Relaxed crystal structures

La3ZrIn12 (P4/mmm), relaxed in r2SCAN:
{"group": "P4/mmm", "cell": {"a": 4.696, "c": 18.772}, "sites": [["La", "1a", 0, 0, 0], ["La", "2g", 0, 0, 0.2599], ["Zr", "1b", 0, 0, 0.5], ["In", "1c", 0.5, 0.5, 0], ["In", "1d", 0.5, 0.5, 0.5], ["In", "2h", 0.5, 0.5, 0.254], ["In", "4i", 0, 0.5, 0.1292], ["In", "4i", 0, 0.5, 0.3861]]}

Sc12ZrAl3 (P4/mmm), relaxed in r2SCAN:
{"group": "P4/mmm", "cell": {"a": 4.478, "c": 17.956}, "sites": [["Sc", "1a", 0, 0, 0], ["Sc", "1b", 0, 0, 0.5], ["Sc", "2g", 0, 0, 0.2575], ["Sc", "4i", 0, 0.5, 0.13], ["Sc", "4i", 0, 0.5, 0.376], ["Zr", "1c", 0.5, 0.5, 0], ["Al", "1d", 0.5, 0.5, 0.5], ["Al", "2h", 0.5, 0.5, 0.255]]}

Sc12ZrAl3 (P-6m2), relaxed in r2SCAN:
{"group": "P-6m2", "cell": {"a": 6.37, "c": 10.265}, "sites": [["Zr", "1c", "1/3", "2/3", 0], ["Al", "1d", "1/3", "2/3", 0.5], ["Al", "2i", "2/3", "1/3", 0.2554], ["Sc", "3j", 0.8301, 0.1699, 0], ["Sc", "3k", 0.8279, 0.1721, 0.5], ["Sc", "6n", 0.1705, 0.8295, 0.2531]]}

Zr2Co2Zn (Immm), relaxed in BEEF-vdW:
{"group": "Immm", "cell": {"a": 4.095, "b": 5.259, "c": 7.457}, "sites": [["Zr", "4i", 0, 0, 0.2931], ["Co", "4g", 0, 0.2762, 0], ["Zn", "2b", 0, 0.5, 0.5]]}
